Relaxed structures: Pm-3m ThRh3(100) on Fm-3m ThP(100)

1 cell of ThRh3(100) on 1 of ThP(100), with [001] along [011]; the film is strained by +1.1% and +1.1% in the plane and −1.0% along its normal. The learned potential PET-MAD placed the film on the substrate, for up to three pairs of terminations. DFT then relaxed up to 6 Å on each side of the interface, with the rest of the substrate held and the rest of the film rigid, and the same atoms of each slab alone.

The interface (4 P, 9 Rh and 7 Th atoms), relaxed in r2SCAN+rVV10:
20
Lattice="4.1397 0 0 0 4.1397 0 0 0 34.56" pbc="T T F"
P 0.01 4.136 6.845
Th 2.078 2.066 7.05
Th 0.003 0.001 9.838
P 2.072 2.07 9.827
P 0.004 0.002 12.699
Th 2.074 2.072 12.714
Th 0.006 0.003 15.546
P 2.076 2.073 16.136
Rh 2.076 0.004 17.569
Rh 0.007 2.074 17.569
Rh 2.077 2.074 19.63
Th 0.007 0.004 19.732
Rh 2.077 0.004 21.692
Rh 0.007 2.074 21.692
Th 0.006 0.005 23.696
Rh 2.078 2.074 23.68
Rh 0.009 2.075 25.735
Rh 2.079 4.139 25.736
Rh 2.081 2.066 27.57
Th 0.009 0.004 27.743

The slab of Fm-3m ThP(100) alone (4 P and 4 Th atoms), relaxed in r2SCAN+rVV10:
8
Lattice="4.1397 0 0 0 4.1397 0 0 0 22.4" pbc="T T F"
P 0.01 4.136 6.759
Th 2.078 2.066 6.965
P 2.072 2.07 9.741
Th 0.003 0.001 9.752
Th 2.071 2.071 12.629
P 0.001 0.001 12.655
Th 4.139 0.001 15.429
P 2.069 2.071 15.66

The strained slab of Pm-3m ThRh3(100) alone (9 Rh and 3 Th atoms), relaxed in r2SCAN+rVV10:
12
Lattice="4.1397 0 0 0 4.1397 0 0 0 23.04" pbc="T T F"
Rh 0.006 2.08 6.528
Rh 2.081 4.139 6.528
Th 0.011 0.011 8.375
Rh 2.08 2.08 8.496
Rh 2.079 0.009 10.436
Rh 0.01 2.08 10.436
Th 0.008 0.011 12.435
Rh 2.08 2.08 12.42
Rh 2.081 0.005 14.475
Rh 0.011 2.081 14.475
Rh 2.083 2.072 16.309
Th 0.011 0.01 16.483
